Relaxed crystal structures

PtTeSe (P3m1), relaxed in rev-vdW-DF2:
{"group": "P3m1", "cell": {"a": 3.94, "c": 5.052}, "sites": [["Pt", "1a", 0, 0, 0], ["Te", "1b", "1/3", "2/3", 0.2763], ["Se", "1c", "2/3", "1/3", 0.7495]]}

ZrTeSe (P3m1), relaxed in rev-vdW-DF2:
{"group": "P3m1", "cell": {"a": 3.85, "c": 6.455}, "sites": [["Zr", "1a", 0, 0, 0], ["Te", "1b", "1/3", "2/3", 0.2927], ["Se", "1c", "2/3", "1/3", 0.7666]]}

HfSiSe (P4/nmm), relaxed in rev-vdW-DF2:
{"group": "P4/nmm", "origin": 2, "cell": {"a": 3.609, "c": 8.3}, "sites": [["Hf", "2c", 0.25, 0.25, 0.255], ["Si", "2a", 0.75, 0.25, 0], ["Se", "2c", 0.25, 0.25, 0.6213]]}

YSbSe (P4/nmm), relaxed in rev-vdW-DF2:
{"group": "P4/nmm", "origin": 2, "cell": {"a": 4.138, "c": 8.826}, "sites": [["Y", "2c", 0.25, 0.25, 0.2966], ["Sb", "2a", 0.75, 0.25, 0], ["Se", "2c", 0.25, 0.25, 0.626]]}

LuSbSe (P4/nmm), relaxed in rev-vdW-DF2:
{"group": "P4/nmm", "origin": 2, "cell": {"a": 4.102, "c": 8.664}, "sites": [["Lu", "2c", 0.25, 0.25, 0.2956], ["Sb", "2a", 0.75, 0.25, 0], ["Se", "2c", 0.25, 0.25, 0.6239]]}

LaSbSe (P4/nmm), relaxed in rev-vdW-DF2:
{"group": "P4/nmm", "origin": 2, "cell": {"a": 4.262, "c": 9.198}, "sites": [["La", "2c", 0.25, 0.25, 0.2978], ["Sb", "2a", 0.75, 0.25, 0], ["Se", "2c", 0.25, 0.25, 0.6309]]}

ScAsSe (P4/nmm), relaxed in rev-vdW-DF2:
{"group": "P4/nmm", "origin": 2, "cell": {"a": 3.757, "c": 8.267}, "sites": [["Sc", "2c", 0.25, 0.25, 0.277], ["As", "2a", 0.75, 0.25, 0], ["Se", "2c", 0.25, 0.25, 0.6228]]}

LuAsSe (P4/nmm), relaxed in rev-vdW-DF2:
{"group": "P4/nmm", "origin": 2, "cell": {"a": 3.843, "c": 8.542}, "sites": [["Lu", "2c", 0.25, 0.25, 0.2772], ["As", "2a", 0.75, 0.25, 0], ["Se", "2c", 0.25, 0.25, 0.623]]}

LaBiSe (P4/nmm), relaxed in rev-vdW-DF2:
{"group": "P4/nmm", "origin": 2, "cell": {"a": 4.36, "c": 9.252}, "sites": [["La", "2c", 0.25, 0.25, 0.3048], ["Bi", "2a", 0.75, 0.25, 0], ["Se", "2c", 0.25, 0.25, 0.6319]]}

YBiSe (P4/nmm), relaxed in rev-vdW-DF2:
{"group": "P4/nmm", "origin": 2, "cell": {"a": 4.259, "c": 8.878}, "sites": [["Y", "2c", 0.25, 0.25, 0.3042], ["Bi", "2a", 0.75, 0.25, 0], ["Se", "2c", 0.25, 0.25, 0.6272]]}

ThGeSe (I4/mmm), relaxed in rev-vdW-DF2:
{"group": "I4/mmm", "cell": {"a": 4.051, "c": 17.553}, "sites": [["Th", "4e", 0, 0, 0.1335], ["Ge", "4c", 0, 0.5, 0], ["Se", "4e", 0, 0, 0.3116]]}
